Relaxed surfaces of CrTiO4H (Pmc21)

Miller indices refer to the conventional cell with roughly a = 3.0 Å, b = 4.8 Å, c = 9.9 Å. A slab's termination, or an adsorbate's site, needn't be the most stable one. Unless it was free, the lattice is the bulk crystal's, which may come from another functional.

A (010) slab with OH added as an adsorbate (8 Cr, 9 H, 33 O and 8 Ti atoms, net moment 1 μB), relaxed in r2SCAN with the first 42 atoms held:
58
Lattice="5.8693 0 0 0 9.7172 0 0 0 25.9463" pbc="T T F"
H 1.46 6.106 6.143
H 4.409 6.106 6.143
O 1.466 5.753 7.035
O 4.403 5.753 7.035
O 0 8.265 7.419
O 2.935 8.266 7.418
Cr 0 4.927 8.105
Cr 2.935 4.927 8.101
Ti 1.468 7.722 8.388
Ti 4.402 7.722 8.388
O 1.468 3.914 8.821
O 4.401 3.914 8.821
O 0 6.429 9.16
O 2.935 6.427 9.158
O 0 1.589 9.622
O 2.935 1.589 9.622
O 1.468 8.847 9.835
O 4.402 8.847 9.835
Ti 1.467 2.67 10.256
Ti 4.402 2.67 10.256
H 1.468 6.027 10.807
H 4.402 6.027 10.807
Cr 0 9.694 10.8
Cr 2.935 9.694 10.8
O 0 3.509 11.24
O 2.935 3.508 11.241
O 1.467 1.021 11.679
O 4.402 1.021 11.679
O 1.467 5.88 11.768
O 4.402 5.88 11.768
O 0 8.367 12.206
O 2.935 8.367 12.206
H 1.468 1.168 12.64
H 4.402 1.168 12.64
Cr 0 4.835 12.646
Cr 2.935 4.835 12.646
Ti 1.467 7.529 13.19
Ti 4.402 7.529 13.19
O 1.468 3.989 13.611
O 4.402 3.989 13.611
O 0 6.448 13.824
O 2.935 6.447 13.824
O 0.011 1.627 14.277
O 2.947 1.514 14.396
O 1.475 8.837 14.58
O 4.376 8.795 14.608
Ti 1.464 2.903 15.104
Ti 4.419 2.903 15.105
Cr 5.842 0.117 15.306
Cr 2.88 0.006 15.425
O 0.004 3.525 16.011
O 2.939 3.49 16.007
O 4.423 1.041 16.338
O 1.412 1.006 16.363
H 3.593 8.045 16.939
O 2.93 8.746 16.974
H 1.453 0.917 17.32
H 4.388 0.988 17.297

A (010) slab (8 Cr, 8 H, 32 O and 8 Ti atoms), relaxed in r2SCAN with the first 42 atoms held:
56
Lattice="5.8693 0 0 0 9.7172 0 0 0 25.9463" pbc="T T F"
H 1.46 6.106 6.143
H 4.409 6.106 6.143
O 1.466 5.753 7.035
O 4.403 5.753 7.035
O 0 8.265 7.419
O 2.935 8.266 7.418
Cr 0 4.927 8.105
Cr 2.935 4.927 8.101
Ti 1.468 7.722 8.388
Ti 4.402 7.722 8.388
O 1.468 3.914 8.821
O 4.401 3.914 8.821
O 0 6.429 9.16
O 2.935 6.427 9.158
O 0 1.589 9.622
O 2.935 1.589 9.622
O 1.468 8.847 9.835
O 4.402 8.847 9.835
Ti 1.467 2.67 10.256
Ti 4.402 2.67 10.256
H 1.468 6.027 10.807
H 4.402 6.027 10.807
Cr 0 9.694 10.8
Cr 2.935 9.694 10.8
O 0 3.509 11.24
O 2.935 3.508 11.241
O 1.467 1.021 11.679
O 4.402 1.021 11.679
O 1.467 5.88 11.768
O 4.402 5.88 11.768
O 0 8.367 12.206
O 2.935 8.367 12.206
H 1.468 1.168 12.64
H 4.402 1.168 12.64
Cr 0 4.835 12.646
Cr 2.935 4.835 12.646
Ti 1.467 7.529 13.19
Ti 4.402 7.529 13.19
O 1.468 3.989 13.611
O 4.402 3.989 13.611
O 0 6.448 13.824
O 2.935 6.447 13.824
O 0.001 1.57 14.294
O 2.934 1.57 14.294
O 1.467 8.772 14.627
O 4.403 8.772 14.627
Ti 1.468 2.867 15.064
Ti 4.401 2.868 15.066
Cr 0 0.068 15.345
Cr 2.934 0.067 15.345
O 0 3.419 16.028
O 2.935 3.42 16.028
O 1.468 0.9 16.413
O 4.401 0.9 16.413
H 1.469 1.215 17.319
H 4.4 1.216 17.318

A (010) slab (8 Cr, 8 H, 32 O and 8 Ti atoms), relaxed in HSE06+D4 with the first 42 atoms held:
56
Lattice="5.8693 0 0 0 9.7172 0 0 0 25.9463" pbc="T T F"
H 1.46 6.106 6.143
H 4.409 6.106 6.143
O 1.466 5.753 7.035
O 4.403 5.753 7.035
O 0 8.265 7.419
O 2.935 8.266 7.418
Cr 0 4.927 8.105
Cr 2.935 4.927 8.101
Ti 1.468 7.722 8.388
Ti 4.402 7.722 8.388
O 1.468 3.914 8.821
O 4.401 3.914 8.821
O 0 6.429 9.16
O 2.935 6.427 9.158
O 0 1.589 9.622
O 2.935 1.589 9.622
O 1.468 8.847 9.835
O 4.402 8.847 9.835
Ti 1.467 2.67 10.256
Ti 4.402 2.67 10.256
H 1.468 6.027 10.807
H 4.402 6.027 10.807
Cr 0 9.694 10.8
Cr 2.935 9.694 10.8
O 0 3.509 11.24
O 2.935 3.508 11.241
O 1.467 1.021 11.679
O 4.402 1.021 11.679
O 1.467 5.88 11.768
O 4.402 5.88 11.768
O 0 8.367 12.206
O 2.935 8.367 12.206
H 1.468 1.168 12.64
H 4.402 1.168 12.64
Cr 0 4.835 12.646
Cr 2.935 4.835 12.646
Ti 1.467 7.529 13.19
Ti 4.402 7.529 13.19
O 1.468 3.989 13.611
O 4.402 3.989 13.611
O 0 6.448 13.824
O 2.935 6.447 13.824
O 0 1.577 14.263
O 2.935 1.577 14.263
O 1.468 8.773 14.596
O 4.402 8.773 14.596
Ti 1.467 2.86 15.03
Ti 4.402 2.86 15.03
Cr 0 0.071 15.299
Cr 2.935 0.071 15.3
O 0 3.387 15.992
O 2.935 3.387 15.992
O 1.467 0.879 16.367
O 4.402 0.879 16.367
H 1.467 1.239 17.251
H 4.402 1.239 17.251

A (010) slab with OH added as an adsorbate (8 Cr, 9 H, 33 O and 8 Ti atoms, net moment 1 μB), relaxed in HSE06+D4 with the first 42 atoms held:
58
Lattice="5.8693 0 0 0 9.7172 0 0 0 25.9463" pbc="T T F"
H 1.46 6.106 6.143
H 4.409 6.106 6.143
O 1.466 5.753 7.035
O 4.403 5.753 7.035
O 0 8.265 7.419
O 2.935 8.266 7.418
Cr 0 4.927 8.105
Cr 2.935 4.927 8.101
Ti 1.468 7.722 8.388
Ti 4.402 7.722 8.388
O 1.468 3.914 8.821
O 4.401 3.914 8.821
O 0 6.429 9.16
O 2.935 6.427 9.158
O 0 1.589 9.622
O 2.935 1.589 9.622
O 1.468 8.847 9.835
O 4.402 8.847 9.835
Ti 1.467 2.67 10.256
Ti 4.402 2.67 10.256
H 1.468 6.027 10.807
H 4.402 6.027 10.807
Cr 0 9.694 10.8
Cr 2.935 9.694 10.8
O 0 3.509 11.24
O 2.935 3.508 11.241
O 1.467 1.021 11.679
O 4.402 1.021 11.679
O 1.467 5.88 11.768
O 4.402 5.88 11.768
O 0 8.367 12.206
O 2.935 8.367 12.206
H 1.468 1.168 12.64
H 4.402 1.168 12.64
Cr 0 4.835 12.646
Cr 2.935 4.835 12.646
Ti 1.467 7.529 13.19
Ti 4.402 7.529 13.19
O 1.468 3.989 13.611
O 4.402 3.989 13.611
O 0 6.448 13.824
O 2.935 6.447 13.824
O 0.011 1.638 14.251
O 2.948 1.505 14.37
O 1.479 8.841 14.547
O 4.373 8.798 14.579
Ti 1.462 2.9 15.076
Ti 4.423 2.899 15.077
Cr 5.846 0.121 15.258
Cr 2.885 0.012 15.374
O 0.005 3.506 15.975
O 2.939 3.463 15.968
O 1.416 0.994 16.308
O 4.428 1.024 16.289
H 3.57 8.062 16.899
O 2.914 8.765 16.921
H 4.393 0.967 17.245
H 1.465 0.896 17.26

A (010) slab with CO added as an adsorbate (1 C, 8 Cr, 8 H, 33 O and 8 Ti atoms), relaxed in r2SCAN with the first 42 atoms held:
58
Lattice="5.8699 0 0 0 9.7144 0 0 0 25.948" pbc="T T F"
H 1.461 6.105 6.143
H 4.409 6.105 6.143
O 1.467 5.752 7.034
O 4.403 5.752 7.034
O 0 8.264 7.42
O 2.935 8.265 7.42
Cr 0 4.926 8.104
Cr 2.935 4.925 8.1
Ti 1.468 7.72 8.388
Ti 4.402 7.72 8.388
O 1.468 3.912 8.819
O 4.402 3.912 8.819
O 0 6.427 9.16
O 2.935 6.425 9.158
O 0 1.588 9.623
O 2.935 1.587 9.623
O 1.468 8.843 9.837
O 4.402 8.843 9.837
Ti 1.468 2.669 10.256
Ti 4.402 2.669 10.256
H 1.468 6.026 10.808
H 4.402 6.026 10.808
Cr 0 9.691 10.801
Cr 2.935 9.691 10.802
O 0 3.508 11.239
O 2.935 3.508 11.24
O 1.467 1.021 11.679
O 4.402 1.021 11.679
O 1.467 5.878 11.769
O 4.402 5.878 11.769
O 0 8.366 12.209
O 2.935 8.365 12.208
H 1.468 1.169 12.64
H 4.402 1.169 12.64
Cr 0 4.834 12.647
Cr 2.935 4.834 12.646
Ti 1.468 7.527 13.192
Ti 4.402 7.527 13.192
O 1.468 3.986 13.611
O 4.402 3.986 13.611
O 0 6.445 13.825
O 2.935 6.445 13.825
O 0.001 1.581 14.271
O 2.935 1.528 14.359
O 1.454 8.788 14.608
O 4.417 8.789 14.607
Ti 1.475 2.856 15.061
Ti 4.394 2.855 15.061
Cr 0.001 0.088 15.323
Cr 2.936 0.007 15.459
O 0 3.397 16.028
O 2.935 3.443 16.017
O 1.446 0.918 16.429
O 4.425 0.918 16.429
C 2.934 7.998 16.777
H 1.399 1.23 17.334
H 4.471 1.229 17.334
O 2.93 7.058 17.396

A (010) slab with CO added as an adsorbate (1 C, 8 Cr, 8 H, 33 O and 8 Ti atoms), relaxed in r2SCAN with the first 42 atoms held:
58
Lattice="5.8699 0 0 0 9.7144 0 0 0 25.948" pbc="T T F"
H 1.461 6.105 6.143
H 4.409 6.105 6.143
O 1.467 5.752 7.034
O 4.403 5.752 7.034
O 0 8.264 7.42
O 2.935 8.265 7.42
Cr 0 4.926 8.104
Cr 2.935 4.925 8.1
Ti 1.468 7.72 8.388
Ti 4.402 7.72 8.388
O 1.468 3.912 8.819
O 4.402 3.912 8.819
O 0 6.427 9.16
O 2.935 6.425 9.158
O 0 1.588 9.623
O 2.935 1.587 9.623
O 1.468 8.843 9.837
O 4.402 8.843 9.837
Ti 1.468 2.669 10.256
Ti 4.402 2.669 10.256
H 1.468 6.026 10.808
H 4.402 6.026 10.808
Cr 0 9.691 10.801
Cr 2.935 9.691 10.802
O 0 3.508 11.239
O 2.935 3.508 11.24
O 1.467 1.021 11.679
O 4.402 1.021 11.679
O 1.467 5.878 11.769
O 4.402 5.878 11.769
O 0 8.366 12.209
O 2.935 8.365 12.208
H 1.468 1.169 12.64
H 4.402 1.169 12.64
Cr 0 4.834 12.647
Cr 2.935 4.834 12.646
Ti 1.468 7.527 13.192
Ti 4.402 7.527 13.192
O 1.468 3.986 13.611
O 4.402 3.986 13.611
O 0 6.445 13.825
O 2.935 6.445 13.825
O 2.934 1.544 14.316
O 0 1.574 14.279
O 1.461 8.778 14.614
O 4.41 8.779 14.614
Ti 1.47 2.856 15.056
Ti 4.4 2.855 15.056
Cr 0 0.074 15.332
Cr 2.935 0.042 15.392
O 0 3.401 16.027
O 2.935 3.417 16.021
O 1.458 0.897 16.42
O 4.411 0.898 16.42
O 2.935 7.84 16.964
H 4.427 1.25 17.312
H 1.441 1.253 17.31
C 2.941 6.823 17.457

A (010) slab with CO added as an adsorbate (1 C, 8 Cr, 8 H, 33 O and 8 Ti atoms), relaxed in HSE06+D4 with the first 42 atoms held:
58
Lattice="5.8699 0 0 0 9.7144 0 0 0 25.948" pbc="T T F"
H 1.461 6.105 6.143
H 4.409 6.105 6.143
O 1.467 5.752 7.034
O 4.403 5.752 7.034
O 0 8.264 7.42
O 2.935 8.265 7.42
Cr 0 4.926 8.104
Cr 2.935 4.925 8.1
Ti 1.468 7.72 8.388
Ti 4.402 7.72 8.388
O 1.468 3.912 8.819
O 4.402 3.912 8.819
O 0 6.427 9.16
O 2.935 6.425 9.158
O 0 1.588 9.623
O 2.935 1.587 9.623
O 1.468 8.843 9.837
O 4.402 8.843 9.837
Ti 1.468 2.669 10.256
Ti 4.402 2.669 10.256
H 1.468 6.026 10.808
H 4.402 6.026 10.808
Cr 0 9.691 10.801
Cr 2.935 9.691 10.802
O 0 3.508 11.239
O 2.935 3.508 11.24
O 1.467 1.021 11.679
O 4.402 1.021 11.679
O 1.467 5.878 11.769
O 4.402 5.878 11.769
O 0 8.366 12.209
O 2.935 8.365 12.208
H 1.468 1.169 12.64
H 4.402 1.169 12.64
Cr 0 4.834 12.647
Cr 2.935 4.834 12.646
Ti 1.468 7.527 13.192
Ti 4.402 7.527 13.192
O 1.468 3.986 13.611
O 4.402 3.986 13.611
O 0 6.445 13.825
O 2.935 6.445 13.825
O 2.937 1.541 14.326
O 5.869 1.584 14.251
O 1.454 8.781 14.582
O 4.416 8.78 14.583
Ti 1.476 2.85 15.033
Ti 4.394 2.851 15.031
Cr 0 0.085 15.284
Cr 2.935 0.014 15.402
O 0 3.374 15.994
O 2.935 3.421 15.985
O 1.45 0.888 16.385
O 4.422 0.877 16.393
C 2.926 7.869 16.688
O 2.909 6.871 17.187
H 1.416 1.216 17.281
H 4.461 1.197 17.291

A (010) slab with H added as an adsorbate (8 Cr, 9 H, 32 O and 8 Ti atoms, net moment 1 μB), relaxed in r2SCAN with the first 42 atoms held:
57
Lattice="5.8699 0 0 0 9.7144 0 0 0 25.948" pbc="T T F"
H 1.461 6.105 6.143
H 4.409 6.105 6.143
O 1.467 5.752 7.034
O 4.403 5.752 7.034
O 0 8.264 7.42
O 2.935 8.265 7.42
Cr 0 4.926 8.104
Cr 2.935 4.925 8.1
Ti 1.468 7.72 8.388
Ti 4.402 7.72 8.388
O 1.468 3.912 8.819
O 4.402 3.912 8.819
O 0 6.427 9.16
O 2.935 6.425 9.158
O 0 1.588 9.623
O 2.935 1.587 9.623
O 1.468 8.843 9.837
O 4.402 8.843 9.837
Ti 1.468 2.669 10.256
Ti 4.402 2.669 10.256
H 1.468 6.026 10.808
H 4.402 6.026 10.808
Cr 0 9.691 10.801
Cr 2.935 9.691 10.802
O 0 3.508 11.239
O 2.935 3.508 11.24
O 1.467 1.021 11.679
O 4.402 1.021 11.679
O 1.467 5.878 11.769
O 4.402 5.878 11.769
O 0 8.366 12.209
O 2.935 8.365 12.208
H 1.468 1.169 12.64
H 4.402 1.169 12.64
Cr 0 4.834 12.647
Cr 2.935 4.834 12.646
Ti 1.468 7.527 13.192
Ti 4.402 7.527 13.192
O 1.468 3.986 13.611
O 4.402 3.986 13.611
O 0 6.445 13.825
O 2.935 6.445 13.825
O 2.935 1.688 14.22
O 5.869 1.607 14.342
O 1.424 8.724 14.642
O 4.445 8.724 14.642
Ti 1.56 2.774 14.971
Ti 4.311 2.772 14.969
Cr 0 0.048 15.354
Cr 2.935 9.611 15.526
O 2.935 3.445 15.996
O 0 3.493 16.083
H 5.869 4.431 16.3
O 1.446 0.951 16.414
O 4.423 0.951 16.414
H 1.38 1.224 17.33
H 4.492 1.228 17.329

A (010) slab with H added as an adsorbate (8 Cr, 9 H, 32 O and 8 Ti atoms, net moment 1 μB), relaxed in HSE06+D4 with the first 42 atoms held:
57
Lattice="5.8699 0 0 0 9.7144 0 0 0 25.948" pbc="T T F"
H 1.461 6.105 6.143
H 4.409 6.105 6.143
O 1.467 5.752 7.034
O 4.403 5.752 7.034
O 0 8.264 7.42
O 2.935 8.265 7.42
Cr 0 4.926 8.104
Cr 2.935 4.925 8.1
Ti 1.468 7.72 8.388
Ti 4.402 7.72 8.388
O 1.468 3.912 8.819
O 4.402 3.912 8.819
O 0 6.427 9.16
O 2.935 6.425 9.158
O 0 1.588 9.623
O 2.935 1.587 9.623
O 1.468 8.843 9.837
O 4.402 8.843 9.837
Ti 1.468 2.669 10.256
Ti 4.402 2.669 10.256
H 1.468 6.026 10.808
H 4.402 6.026 10.808
Cr 0 9.691 10.801
Cr 2.935 9.691 10.802
O 0 3.508 11.239
O 2.935 3.508 11.24
O 1.467 1.021 11.679
O 4.402 1.021 11.679
O 1.467 5.878 11.769
O 4.402 5.878 11.769
O 0 8.366 12.209
O 2.935 8.365 12.208
H 1.468 1.169 12.64
H 4.402 1.169 12.64
Cr 0 4.834 12.647
Cr 2.935 4.834 12.646
Ti 1.468 7.527 13.192
Ti 4.402 7.527 13.192
O 1.468 3.986 13.611
O 4.402 3.986 13.611
O 0 6.445 13.825
O 2.935 6.445 13.825
O 2.934 1.718 14.165
O -0.001 1.615 14.308
O 1.414 8.707 14.62
O 4.456 8.707 14.62
Ti 1.563 2.763 14.932
Ti 4.307 2.762 14.931
Cr 0 0.05 15.305
Cr 2.935 9.584 15.51
O 2.935 3.417 15.954
O 0 3.464 16.048
H 5.868 4.394 16.282
O 1.44 0.938 16.368
O 4.43 0.936 16.369
H 1.36 1.235 17.272
H 4.51 1.237 17.272

A (010) slab with H added as an adsorbate (8 Cr, 9 H, 32 O and 8 Ti atoms, net moment 1 μB), relaxed in RPBE with the first 42 atoms held:
57
Lattice="5.9383 0 0 0 9.8465 0 0 0 26.2584" pbc="T T F"
H 1.485 5.968 6.076
H 4.454 5.968 6.076
O 1.485 5.805 7.029
O 4.454 5.805 7.029
O 0 8.474 7.471
O 2.969 8.474 7.471
Cr 0 4.992 8.142
Cr 2.969 4.992 8.142
Ti 1.485 7.887 8.42
Ti 4.454 7.887 8.42
O 1.485 3.972 8.893
O 4.454 3.972 8.893
O 0 6.539 9.149
O 2.969 6.539 9.149
O 0 1.628 9.743
O 2.969 1.628 9.743
O 1.485 8.972 9.935
O 4.454 8.972 9.935
Ti 1.485 2.732 10.364
Ti 4.454 2.732 10.364
Cr 0 9.82 10.928
Cr 2.969 9.82 10.928
H 1.485 6.097 10.974
H 4.454 6.097 10.974
O 0 3.576 11.381
O 2.969 3.576 11.381
O 1.485 1.038 11.817
O 4.454 1.038 11.817
O 1.485 5.961 11.941
O 4.454 5.961 11.941
O 0 8.499 12.377
O 2.969 8.499 12.377
H 1.485 1.174 12.784
H 4.454 1.174 12.784
Cr 0 4.897 12.831
Cr 2.969 4.897 12.831
Ti 1.485 7.655 13.394
Ti 4.454 7.655 13.394
O 1.485 4.049 13.824
O 4.454 4.049 13.824
O 0 6.551 14.015
O 2.969 6.551 14.015
O 2.969 1.748 14.551
O 0.001 1.664 14.703
O 1.44 8.854 14.873
O 4.499 8.854 14.872
Ti 1.581 2.877 15.253
Ti 4.356 2.879 15.255
Cr 0 0.042 15.64
Cr 2.97 9.736 15.789
O 2.969 3.579 16.281
O 0 3.616 16.381
H 0.001 4.546 16.657
O 1.474 0.875 16.769
O 4.465 0.874 16.769
H 1.409 1.039 17.719
H 4.531 1.039 17.719

A (010) slab (8 Cr, 8 H, 32 O and 8 Ti atoms), relaxed in RPBE with the first 42 atoms held:
56
Lattice="5.9383 0 0 0 9.8465 0 0 0 26.2584" pbc="T T F"
H 1.485 5.968 6.076
H 4.454 5.968 6.076
O 1.485 5.805 7.029
O 4.454 5.805 7.029
O 0 8.474 7.471
O 2.969 8.474 7.471
Cr 0 4.992 8.142
Cr 2.969 4.992 8.142
Ti 1.485 7.887 8.42
Ti 4.454 7.887 8.42
O 1.485 3.972 8.893
O 4.454 3.972 8.893
O 0 6.539 9.149
O 2.969 6.539 9.149
O 0 1.628 9.743
O 2.969 1.628 9.743
O 1.485 8.972 9.935
O 4.454 8.972 9.935
Ti 1.485 2.732 10.364
Ti 4.454 2.732 10.364
Cr 0 9.82 10.928
Cr 2.969 9.82 10.928
H 1.485 6.097 10.974
H 4.454 6.097 10.974
O 0 3.576 11.381
O 2.969 3.576 11.381
O 1.485 1.038 11.817
O 4.454 1.038 11.817
O 1.485 5.961 11.941
O 4.454 5.961 11.941
O 0 8.499 12.377
O 2.969 8.499 12.377
H 1.485 1.174 12.784
H 4.454 1.174 12.784
Cr 0 4.897 12.831
Cr 2.969 4.897 12.831
Ti 1.485 7.655 13.394
Ti 4.454 7.655 13.394
O 1.485 4.049 13.824
O 4.454 4.049 13.824
O 0 6.551 14.015
O 2.969 6.551 14.015
O 0.001 1.619 14.623
O 2.969 1.619 14.622
O 1.485 8.893 14.866
O 4.454 8.893 14.866
Ti 1.484 2.968 15.342
Ti 4.453 2.97 15.344
Cr 0 0.065 15.623
Cr 2.97 0.065 15.621
O 0 3.56 16.291
O 2.969 3.562 16.29
O 1.486 0.871 16.741
O 4.454 0.871 16.741
H 1.487 1.015 17.697
H 4.452 1.015 17.697
